Relaxed structures from a DFT study of the hcp Ru(0001) / bcc Mo(110) junction

They can include metastable forms and reference structures, such as a clean host or a free molecule. Learned potentials proposed many of the starting structures, and made any amorphous part.

The stack (Mo70Ru75), relaxed in r2SCAN under constraints:
145
Lattice="8.1493 0 0 1.434 11.8575 0 0 0 33" pbc="T T F"
Ru 2.728 1.58 6.5
Ru 5.444 1.58 6.5
Ru 8.161 1.58 6.5
Ru 1.385 3.951 6.5
Ru 4.101 3.951 6.5
Ru 6.818 3.951 6.5
Ru 2.758 6.323 6.5
Ru 5.474 6.323 6.5
Ru 8.191 6.323 6.5
Ru 1.415 8.694 6.5
Ru 4.131 8.694 6.5
Ru 6.848 8.694 6.5
Ru 2.788 11.066 6.5
Ru 5.505 11.066 6.5
Ru 8.221 11.066 6.5
Ru 2.715 0.001 8.621
Ru 5.432 0.001 8.621
Ru 8.148 0.001 8.621
Ru 1.372 2.373 8.621
Ru 4.089 2.373 8.621
Ru 6.805 2.373 8.621
Ru 2.746 4.744 8.621
Ru 5.462 4.744 8.621
Ru 8.178 4.744 8.621
Ru 1.403 7.116 8.621
Ru 4.119 7.116 8.621
Ru 6.835 7.116 8.621
Ru 2.776 9.487 8.621
Ru 5.492 9.487 8.621
Ru 8.209 9.487 8.621
Ru 2.717 1.578 10.729
Ru 5.425 1.565 10.73
Ru 8.147 1.575 10.73
Ru 6.82 3.947 10.726
Ru 1.393 3.956 10.737
Ru 4.113 3.961 10.73
Ru 5.491 6.34 10.743
Ru 8.201 6.329 10.741
Ru 1.42 8.696 10.744
Ru 6.852 8.702 10.746
Ru 2.785 11.064 10.738
Ru 8.209 11.063 10.74
Ru 2.773 6.333 10.755
Ru 4.137 8.694 10.761
Ru 5.491 11.057 10.755
Ru 8.115 0.001 12.834
Ru 6.767 2.34 12.835
Ru 1.343 2.365 12.809
Ru 4.065 2.381 12.835
Ru 2.777 4.745 12.832
Ru 8.197 4.733 12.833
Ru 5.505 4.769 12.84
Ru 2.69 0.02 12.87
Ru 1.427 7.119 12.86
Ru 4.155 7.111 12.877
Ru 6.87 7.14 12.869
Ru 2.78 9.498 12.883
Ru 5.493 9.469 12.9
Ru 8.206 9.501 12.867
Ru 6.832 11.83 12.869
Ru 2.666 1.669 14.936
Ru 6.877 3.881 14.91
Ru 1.43 3.995 14.948
Ru 4.184 4.008 14.923
Ru 5.321 1.515 14.953
Ru 8.075 1.562 14.973
Ru 2.775 6.275 15.014
Ru 5.601 6.308 15.018
Ru 8.289 6.25 14.965
Ru 4.104 8.621 15.04
Ru 1.461 8.667 14.984
Ru 6.905 8.701 15.045
Ru 5.394 11.015 15.029
Ru 2.753 11.11 14.965
Ru 8.2 11.079 15.028
Mo 8.066 0.162 17.238
Mo 0.757 2.744 17.175
Mo 3.624 3.545 17.248
Mo 5.504 8.71 17.249
Mo 2.914 0.982 17.277
Mo 6.024 1.986 17.255
Mo 6.69 4.545 17.264
Mo 1.537 5.355 17.268
Mo 4.493 6.135 17.253
Mo 7.545 7.032 17.268
Mo 2.475 7.87 17.29
Mo 8.521 9.513 17.258
Mo 3.442 10.357 17.289
Mo 6.536 11.267 17.252
Mo 1.368 0.648 19.502
Mo 4.385 1.492 19.492
Mo 7.387 2.35 19.493
Mo 2.223 3.182 19.493
Mo 5.229 4.04 19.488
Mo 8.238 4.885 19.498
Mo 3.093 5.719 19.508
Mo 6.104 6.598 19.511
Mo 0.976 7.431 19.525
Mo 4.003 8.257 19.519
Mo 7.024 9.135 19.514
Mo 1.899 9.966 19.526
Mo 4.929 10.794 19.518
Mo 7.944 11.669 19.504
Mo 7.991 0.23 21.745
Mo 2.854 1.07 21.741
Mo 5.866 1.925 21.744
Mo 0.728 2.767 21.737
Mo 3.737 3.607 21.744
Mo 6.749 4.463 21.739
Mo 1.612 5.305 21.743
Mo 7.638 7 21.748
Mo 3.398 10.389 21.749
Mo 4.622 6.15 21.753
Mo 2.504 7.846 21.751
Mo 5.518 8.696 21.759
Mo 8.531 9.545 21.753
Mo 6.414 11.242 21.753
Mo 1.343 0.649 23.993
Mo 4.356 1.496 23.993
Mo 7.369 2.343 23.993
Mo 2.233 3.19 23.993
Mo 5.246 4.037 23.993
Mo 8.259 4.884 23.993
Mo 3.122 5.731 23.993
Mo 6.135 6.578 23.993
Mo 0.999 7.425 23.993
Mo 4.012 8.272 23.993
Mo 7.024 9.119 23.993
Mo 1.888 9.966 23.993
Mo 4.901 10.813 23.993
Mo 7.914 11.66 23.993
Mo 7.986 0.226 26.238
Mo 2.85 1.073 26.238
Mo 5.863 1.92 26.238
Mo 0.726 2.767 26.238
Mo 3.739 3.614 26.238
Mo 6.752 4.461 26.238
Mo 1.616 5.308 26.238
Mo 4.629 6.155 26.238
Mo 7.641 7.002 26.238
Mo 2.505 7.849 26.238
Mo 5.518 8.696 26.238
Mo 8.531 9.542 26.238
Mo 3.394 10.389 26.238
Mo 6.407 11.236 26.238

The stack (Mo70Ru75), relaxed in r2SCAN under constraints:
145
Lattice="8.1493 0 0 1.434 11.8575 0 0 0 33" pbc="T T F"
Ru 2.728 1.58 6.5
Ru 5.444 1.58 6.5
Ru 8.161 1.58 6.5
Ru 1.385 3.951 6.5
Ru 4.101 3.951 6.5
Ru 6.818 3.951 6.5
Ru 2.758 6.323 6.5
Ru 5.474 6.323 6.5
Ru 8.191 6.323 6.5
Ru 1.415 8.694 6.5
Ru 4.131 8.694 6.5
Ru 6.848 8.694 6.5
Ru 2.788 11.066 6.5
Ru 5.505 11.066 6.5
Ru 8.221 11.066 6.5
Ru 2.715 0.001 8.621
Ru 5.432 0.001 8.621
Ru 8.148 0.001 8.621
Ru 1.372 2.373 8.621
Ru 4.089 2.373 8.621
Ru 6.805 2.373 8.621
Ru 2.746 4.744 8.621
Ru 5.462 4.744 8.621
Ru 8.178 4.744 8.621
Ru 1.403 7.116 8.621
Ru 4.119 7.116 8.621
Ru 6.835 7.116 8.621
Ru 2.776 9.487 8.621
Ru 5.492 9.487 8.621
Ru 8.209 9.487 8.621
Ru 2.73 1.58 10.743
Ru 8.157 1.581 10.745
Ru 1.372 3.945 10.733
Ru 4.094 3.95 10.733
Ru 6.799 3.937 10.742
Ru 2.753 6.321 10.732
Ru 5.471 6.326 10.726
Ru 8.182 6.311 10.723
Ru 1.423 8.697 10.734
Ru 4.146 8.703 10.747
Ru 6.866 8.712 10.738
Ru 2.798 11.072 10.743
Ru 8.234 11.078 10.746
Ru 5.443 1.575 10.759
Ru 5.517 11.071 10.76
Ru 2.713 4.736 12.819
Ru 8.142 4.706 12.842
Ru 1.386 7.095 12.834
Ru 4.115 7.111 12.817
Ru 6.841 7.133 12.822
Ru 2.803 9.487 12.843
Ru 0.018 0.02 12.873
Ru 2.735 0.011 12.872
Ru 1.355 2.38 12.855
Ru 4.081 2.39 12.879
Ru 6.79 2.35 12.894
Ru 5.435 4.759 12.85
Ru 5.533 9.486 12.856
Ru 8.255 9.515 12.862
Ru 6.89 11.847 12.892
Ru 8.131 6.241 14.898
Ru 2.718 6.331 14.949
Ru 5.479 6.426 14.917
Ru 1.525 8.623 14.938
Ru 5.379 1.513 15.036
Ru 2.742 1.593 14.979
Ru 8.183 1.586 15.045
Ru 6.693 3.911 14.999
Ru 1.334 3.954 15.007
Ru 4.047 4.019 14.951
Ru 4.171 8.698 14.976
Ru 6.966 8.69 14.978
Ru 2.874 11.014 14.979
Ru 5.513 10.998 15.029
Ru 8.324 11.064 15.043
Mo 6.651 1.657 17.249
Mo 1.5 2.437 17.249
Mo 2.437 4.975 17.214
Mo 3.203 7.591 17.219
Mo 3.589 0.787 17.291
Mo 4.531 3.266 17.282
Mo 7.655 4.232 17.256
Mo 5.375 5.768 17.265
Mo 8.448 6.801 17.252
Mo 6.1 8.363 17.255
Mo 9.167 9.323 17.27
Mo 4.065 10.149 17.282
Mo 7.054 10.956 17.252
Mo 1.938 11.802 17.267
Mo 2.069 0.37 19.526
Mo 5.099 1.196 19.521
Mo 8.119 2.074 19.51
Mo 2.99 2.905 19.519
Mo 6.017 3.739 19.509
Mo 0.876 4.61 19.5
Mo 3.868 5.442 19.493
Mo 6.878 6.293 19.489
Mo 1.734 7.148 19.493
Mo 4.725 7.977 19.501
Mo 7.73 8.845 19.498
Mo 2.595 9.687 19.513
Mo 5.612 10.516 19.514
Mo 8.63 11.397 19.516
Mo 4.478 3.33 21.746
Mo 7.493 4.184 21.75
Mo 2.355 5.027 21.742
Mo 5.365 5.866 21.741
Mo 8.376 6.723 21.741
Mo 3.238 7.564 21.74
Mo 6.247 8.407 21.75
Mo 9.261 9.26 21.743
Mo 4.126 10.104 21.747
Mo 3.586 0.788 21.752
Mo 6.602 1.64 21.758
Mo 1.464 2.487 21.75
Mo 7.138 10.951 21.757
Mo 2.003 11.801 21.753
Mo 2.079 0.367 23.993
Mo 5.091 1.214 23.993
Mo 8.104 2.061 23.993
Mo 2.968 2.908 23.993
Mo 5.981 3.755 23.993
Mo 0.844 4.601 23.993
Mo 3.857 5.448 23.993
Mo 6.87 6.295 23.993
Mo 1.734 7.142 23.993
Mo 4.747 7.989 23.993
Mo 7.76 8.836 23.993
Mo 2.623 9.683 23.993
Mo 5.636 10.53 23.993
Mo 8.649 11.377 23.993
Mo 3.585 0.79 26.238
Mo 6.598 1.637 26.238
Mo 1.461 2.484 26.238
Mo 4.474 3.331 26.238
Mo 7.487 4.178 26.238
Mo 2.351 5.025 26.238
Mo 5.364 5.872 26.238
Mo 8.377 6.719 26.238
Mo 3.24 7.566 26.238
Mo 6.253 8.413 26.238
Mo 9.266 9.26 26.238
Mo 4.13 10.107 26.238
Mo 7.143 10.954 26.238
Mo 2.006 11.801 26.238

The stack (Mo70Ru74), relaxed in r2SCAN under constraints:
144
Lattice="8.1493 0 0 1.434 11.8575 0 0 0 33" pbc="T T F"
Ru 2.728 1.58 6.5
Ru 5.444 1.58 6.5
Ru 8.161 1.58 6.5
Ru 1.385 3.951 6.5
Ru 4.101 3.951 6.5
Ru 6.818 3.951 6.5
Ru 2.758 6.323 6.5
Ru 5.474 6.323 6.5
Ru 8.191 6.323 6.5
Ru 1.415 8.694 6.5
Ru 4.131 8.694 6.5
Ru 6.848 8.694 6.5
Ru 2.788 11.066 6.5
Ru 5.505 11.066 6.5
Ru 8.221 11.066 6.5
Ru 2.715 0.001 8.621
Ru 5.432 0.001 8.621
Ru 8.148 0.001 8.621
Ru 1.372 2.373 8.621
Ru 4.089 2.373 8.621
Ru 6.805 2.373 8.621
Ru 2.746 4.744 8.621
Ru 5.462 4.744 8.621
Ru 8.178 4.744 8.621
Ru 1.403 7.116 8.621
Ru 4.119 7.116 8.621
Ru 6.835 7.116 8.621
Ru 2.776 9.487 8.621
Ru 5.492 9.487 8.621
Ru 8.209 9.487 8.621
Ru 2.739 1.582 10.739
Ru 5.463 1.581 10.746
Ru 8.171 1.584 10.737
Ru 1.394 3.961 10.737
Ru 4.115 3.954 10.744
Ru 2.753 6.33 10.734
Ru 5.474 6.319 10.74
Ru 1.388 8.688 10.741
Ru 4.117 8.699 10.734
Ru 6.844 8.69 10.735
Ru 2.775 11.06 10.734
Ru 5.51 11.073 10.723
Ru 8.22 11.064 10.732
Ru 6.829 3.953 10.758
Ru 8.183 6.317 10.753
Ru 1.417 2.398 12.834
Ru 4.124 2.361 12.836
Ru 4.097 7.141 12.837
Ru 2.72 9.461 12.833
Ru 5.464 9.505 12.813
Ru 6.9 11.837 12.836
Ru 4.144 11.854 12.807
Ru 6.858 2.371 12.872
Ru 5.483 4.738 12.883
Ru 8.194 4.737 12.886
Ru 2.768 4.775 12.852
Ru 1.371 7.097 12.862
Ru 6.822 7.106 12.877
Ru 8.167 9.532 12.867
Ru 9.545 11.846 12.856
Ru 2.833 1.527 14.942
Ru 8.318 1.537 14.948
Ru 6.737 8.708 14.935
Ru 2.771 11.041 14.892
Ru 5.463 11.102 14.913
Ru 5.519 1.559 14.981
Ru 4.174 3.831 14.987
Ru 1.497 3.946 14.991
Ru 5.436 6.321 14.967
Ru 8.145 6.286 15.046
Ru 2.754 6.403 14.996
Ru 1.294 8.673 14.986
Ru 4.066 8.742 14.969
Ru 6.865 3.889 15.064
Mo 8.179 11.012 16.962
Mo 1.602 0.077 17.211
Mo 4.539 0.808 17.203
Mo 7.488 1.713 17.23
Mo 2.422 2.588 17.238
Mo 8.471 4.253 17.234
Mo 3.34 5.057 17.216
Mo 1.339 6.782 17.227
Mo 4.315 7.533 17.231
Mo 7.45 8.463 17.235
Mo 2.275 9.373 17.18
Mo 5.22 10.066 17.193
Mo 5.438 3.401 17.255
Mo 6.447 5.929 17.257
Mo 6.102 1.252 19.438
Mo 8.834 8.912 19.432
Mo 3.687 9.747 19.446
Mo 6.703 10.583 19.398
Mo 1.519 11.44 19.4
Mo 3.1 0.412 19.451
Mo 0.959 2.129 19.469
Mo 3.977 2.956 19.472
Mo 6.998 3.812 19.488
Mo 1.875 4.675 19.484
Mo 4.899 5.495 19.488
Mo 7.922 6.35 19.483
Mo 2.798 7.209 19.467
Mo 5.818 8.041 19.471
Mo 4.621 0.836 21.688
Mo 7.63 1.683 21.697
Mo 2.494 2.535 21.699
Mo 5.51 3.378 21.705
Mo 8.522 4.233 21.715
Mo 3.389 5.081 21.707
Mo 6.404 5.931 21.713
Mo 1.269 6.786 21.704
Mo 4.283 7.627 21.699
Mo 7.295 8.48 21.694
Mo 2.158 9.325 21.689
Mo 5.169 10.162 21.692
Mo 8.181 11.009 21.682
Mo 3.043 11.856 21.689
Mo 3.117 0.422 23.944
Mo 6.13 1.269 23.944
Mo 0.994 2.116 23.944
Mo 4.006 2.963 23.944
Mo 7.019 3.81 23.944
Mo 1.883 4.657 23.944
Mo 4.896 5.504 23.944
Mo 7.909 6.351 23.944
Mo 2.772 7.198 23.944
Mo 5.785 8.045 23.944
Mo 8.798 8.892 23.944
Mo 3.662 9.739 23.944
Mo 6.675 10.586 23.944
Mo 1.538 11.433 23.944
Mo 1.611 -0.001 26.189
Mo 4.624 0.846 26.189
Mo 7.636 1.693 26.189
Mo 2.5 2.54 26.189
Mo 5.513 3.387 26.189
Mo 8.526 4.234 26.189
Mo 3.389 5.081 26.189
Mo 6.402 5.928 26.189
Mo 1.266 6.775 26.189
Mo 4.279 7.622 26.189
Mo 7.292 8.469 26.189
Mo 2.155 9.316 26.189
Mo 5.168 10.163 26.189
Mo 8.181 11.009 26.189

The stack (Mo69Ru75), relaxed in r2SCAN under constraints:
144
Lattice="8.1493 0 0 1.434 11.8575 0 0 0 33" pbc="T T F"
Ru 2.728 1.58 6.5
Ru 5.444 1.58 6.5
Ru 8.161 1.58 6.5
Ru 1.385 3.951 6.5
Ru 4.101 3.951 6.5
Ru 6.818 3.951 6.5
Ru 2.758 6.323 6.5
Ru 5.474 6.323 6.5
Ru 8.191 6.323 6.5
Ru 1.415 8.694 6.5
Ru 4.131 8.694 6.5
Ru 6.848 8.694 6.5
Ru 2.788 11.066 6.5
Ru 5.505 11.066 6.5
Ru 8.221 11.066 6.5
Ru 2.715 0.001 8.621
Ru 5.432 0.001 8.621
Ru 8.148 0.001 8.621
Ru 1.372 2.373 8.621
Ru 4.089 2.373 8.621
Ru 6.805 2.373 8.621
Ru 2.746 4.744 8.621
Ru 5.462 4.744 8.621
Ru 8.178 4.744 8.621
Ru 1.403 7.116 8.621
Ru 4.119 7.116 8.621
Ru 6.835 7.116 8.621
Ru 2.776 9.487 8.621
Ru 5.492 9.487 8.621
Ru 8.209 9.487 8.621
Ru 2.726 1.586 10.735
Ru 5.445 1.575 10.743
Ru 1.356 3.944 10.746
Ru 6.813 3.949 10.741
Ru 4.091 3.952 10.728
Ru 2.741 6.317 10.734
Ru 5.481 6.333 10.732
Ru 8.186 6.319 10.729
Ru 1.428 8.696 10.742
Ru 4.141 8.698 10.734
Ru 2.795 11.075 10.737
Ru 5.517 11.068 10.743
Ru 8.154 1.575 10.75
Ru 6.868 8.696 10.751
Ru 8.234 11.071 10.751
Ru 2.735 0.024 12.843
Ru 4.075 2.396 12.84
Ru 2.706 4.715 12.82
Ru 5.434 4.756 12.819
Ru 4.108 7.102 12.806
Ru 2.811 9.51 12.837
Ru 5.526 9.474 12.836
Ru 1.348 2.361 12.863
Ru 6.794 2.363 12.884
Ru 8.142 4.764 12.903
Ru 1.377 7.1 12.886
Ru 6.867 7.112 12.874
Ru 8.256 9.5 12.861
Ru 6.889 11.845 12.88
Ru 1.449 11.856 12.886
Ru 4.051 3.992 14.95
Ru 2.74 6.273 14.906
Ru 5.448 6.383 14.925
Ru 4.212 8.654 14.924
Ru 5.399 1.539 14.976
Ru 8.129 1.54 15.04
Ru 2.744 1.631 14.988
Ru 1.294 3.912 15.006
Ru 6.709 3.962 14.952
Ru 1.553 8.654 14.958
Ru 6.916 8.692 14.997
Ru 5.55 10.978 14.981
Ru 2.895 11.08 14.988
Ru 8.195 6.328 15.055
Ru 8.261 11.018 15.055
Mo 3.335 0.356 17.228
Mo 6.47 1.268 17.237
Mo 1.332 2.087 17.23
Mo 4.308 2.856 17.223
Mo 2.291 4.668 17.199
Mo 5.239 5.364 17.209
Mo 2.999 7.22 17.208
Mo 5.946 7.945 17.217
Mo 3.852 9.72 17.227
Mo 1.726 11.374 17.225
Mo 7.502 3.817 17.254
Mo 8.861 8.826 17.251
Mo 6.858 10.544 17.256
Mo 6.692 5.883 19.427
Mo 1.513 6.73 19.425
Mo 4.526 7.568 19.45
Mo 4.895 0.802 19.475
Mo 7.921 1.648 19.474
Mo 2.798 2.504 19.471
Mo 5.821 3.339 19.466
Mo 0.683 4.213 19.457
Mo 3.676 5.039 19.45
Mo 7.521 8.4 19.459
Mo 2.377 9.276 19.462
Mo 5.397 10.109 19.471
Mo 8.419 10.972 19.476
Mo 3.299 11.817 19.474
Mo 3.382 0.377 21.703
Mo 6.398 1.227 21.709
Mo 1.264 2.077 21.701
Mo 4.282 2.92 21.698
Mo 7.294 3.769 21.703
Mo 2.16 4.616 21.7
Mo 5.17 5.458 21.68
Mo 8.173 6.306 21.7
Mo 3.027 7.153 21.677
Mo 6.037 7.996 21.7
Mo 9.049 8.845 21.702
Mo 3.915 9.692 21.696
Mo 6.934 10.537 21.701
Mo 1.798 11.387 21.709
Mo 4.887 0.801 23.945
Mo 7.9 1.647 23.945
Mo 2.764 2.494 23.945
Mo 5.777 3.341 23.945
Mo 0.64 4.188 23.945
Mo 3.653 5.035 23.945
Mo 6.666 5.882 23.945
Mo 1.53 6.729 23.945
Mo 4.543 7.576 23.945
Mo 7.556 8.423 23.945
Mo 2.419 9.27 23.945
Mo 5.432 10.117 23.945
Mo 8.445 10.964 23.945
Mo 3.309 11.811 23.945
Mo 3.381 0.377 26.19
Mo 6.394 1.224 26.19
Mo 1.257 2.071 26.19
Mo 4.27 2.918 26.19
Mo 7.283 3.765 26.19
Mo 2.147 4.612 26.19
Mo 5.16 5.459 26.19
Mo 8.173 6.306 26.19
Mo 3.036 7.153 26.19
Mo 6.049 8 26.19
Mo 9.062 8.847 26.19
Mo 3.926 9.694 26.19
Mo 6.939 10.541 26.19
Mo 1.802 11.388 26.19

One of the parted halves (Ru75), relaxed in r2SCAN with the first 30 atoms held:
75
Lattice="8.1493 0 0 1.434 11.8575 0 0 0 33" pbc="T T F"
Ru 2.728 1.58 6.5
Ru 5.444 1.58 6.5
Ru 8.161 1.58 6.5
Ru 1.385 3.951 6.5
Ru 4.101 3.951 6.5
Ru 6.818 3.951 6.5
Ru 2.758 6.323 6.5
Ru 5.474 6.323 6.5
Ru 8.191 6.323 6.5
Ru 1.415 8.694 6.5
Ru 4.131 8.694 6.5
Ru 6.848 8.694 6.5
Ru 2.788 11.066 6.5
Ru 5.505 11.066 6.5
Ru 8.221 11.066 6.5
Ru 2.715 0.001 8.621
Ru 5.432 0.001 8.621
Ru 8.148 0.001 8.621
Ru 1.372 2.373 8.621
Ru 4.089 2.373 8.621
Ru 6.805 2.373 8.621
Ru 2.746 4.744 8.621
Ru 5.462 4.744 8.621
Ru 8.178 4.744 8.621
Ru 1.403 7.116 8.621
Ru 4.119 7.116 8.621
Ru 6.835 7.116 8.621
Ru 2.776 9.487 8.621
Ru 5.492 9.487 8.621
Ru 8.209 9.487 8.621
Ru 2.729 1.578 10.742
Ru 5.445 1.578 10.742
Ru 8.161 1.578 10.742
Ru 1.385 3.95 10.743
Ru 4.102 3.95 10.742
Ru 6.818 3.95 10.742
Ru 2.759 6.321 10.742
Ru 5.475 6.321 10.742
Ru 8.192 6.321 10.742
Ru 1.416 8.692 10.742
Ru 4.132 8.693 10.742
Ru 6.849 8.693 10.742
Ru 2.789 11.064 10.742
Ru 5.506 11.064 10.742
Ru 8.222 11.064 10.742
Ru 0 0 12.881
Ru 2.716 0.001 12.881
Ru 5.432 0.001 12.881
Ru 1.373 2.372 12.881
Ru 4.089 2.372 12.881
Ru 6.805 2.372 12.881
Ru 2.746 4.744 12.882
Ru 5.463 4.744 12.881
Ru 8.179 4.743 12.881
Ru 1.403 7.115 12.881
Ru 4.12 7.115 12.881
Ru 6.836 7.115 12.881
Ru 2.776 9.487 12.881
Ru 5.493 9.487 12.881
Ru 8.209 9.486 12.881
Ru 2.73 1.575 14.918
Ru 5.447 1.575 14.918
Ru 8.162 1.575 14.918
Ru 1.387 3.947 14.918
Ru 4.103 3.947 14.918
Ru 6.82 3.947 14.918
Ru 2.76 6.318 14.918
Ru 5.477 6.319 14.918
Ru 8.193 6.318 14.918
Ru 1.417 8.69 14.918
Ru 4.134 8.689 14.918
Ru 6.85 8.689 14.918
Ru 2.791 11.061 14.918
Ru 5.507 11.062 14.918
Ru 8.224 11.062 14.918

One of the parted halves (Mo70), relaxed in r2SCAN with the first 28 atoms held:
70
Lattice="8.1493 0 0 1.434 11.8575 0 0 0 33" pbc="T T F"
Mo 1.343 0.649 23.993
Mo 4.356 1.496 23.993
Mo 7.369 2.343 23.993
Mo 2.233 3.19 23.993
Mo 5.246 4.037 23.993
Mo 8.259 4.884 23.993
Mo 3.122 5.731 23.993
Mo 6.135 6.578 23.993
Mo 0.999 7.425 23.993
Mo 4.012 8.272 23.993
Mo 7.024 9.119 23.993
Mo 1.888 9.966 23.993
Mo 4.901 10.813 23.993
Mo 7.914 11.66 23.993
Mo 7.986 0.226 26.238
Mo 2.85 1.073 26.238
Mo 5.863 1.92 26.238
Mo 0.726 2.767 26.238
Mo 3.739 3.614 26.238
Mo 6.752 4.461 26.238
Mo 1.616 5.308 26.238
Mo 4.629 6.155 26.238
Mo 7.641 7.002 26.238
Mo 2.505 7.849 26.238
Mo 5.518 8.696 26.238
Mo 8.531 9.542 26.238
Mo 3.394 10.389 26.238
Mo 6.407 11.236 26.238
Mo 7.986 0.226 17.35
Mo 2.85 1.073 17.35
Mo 5.862 1.92 17.35
Mo 3.739 3.614 17.35
Mo 7.641 7.002 17.35
Mo 2.505 7.848 17.35
Mo 5.517 8.696 17.35
Mo 8.531 9.542 17.35
Mo 0.727 2.766 17.35
Mo 6.752 4.46 17.35
Mo 1.615 5.308 17.351
Mo 4.629 6.154 17.35
Mo 3.394 10.39 17.35
Mo 6.407 11.236 17.351
Mo 1.343 0.649 19.492
Mo 4.356 1.496 19.492
Mo 7.369 2.343 19.492
Mo 2.233 3.19 19.492
Mo 5.246 4.037 19.492
Mo 8.258 4.884 19.492
Mo 3.122 5.731 19.492
Mo 6.135 6.578 19.492
Mo 0.999 7.425 19.492
Mo 4.011 8.272 19.492
Mo 7.024 9.119 19.492
Mo 1.888 9.966 19.492
Mo 4.901 10.813 19.492
Mo 7.914 11.66 19.492
Mo 7.986 0.226 21.747
Mo 2.849 1.073 21.747
Mo 5.862 1.92 21.747
Mo 0.726 2.767 21.747
Mo 3.739 3.614 21.747
Mo 6.752 4.461 21.747
Mo 1.615 5.307 21.747
Mo 4.628 6.155 21.747
Mo 7.641 7.001 21.747
Mo 2.505 7.849 21.747
Mo 5.518 8.695 21.747
Mo 8.531 9.543 21.747
Mo 3.394 10.389 21.747
Mo 6.407 11.237 21.747
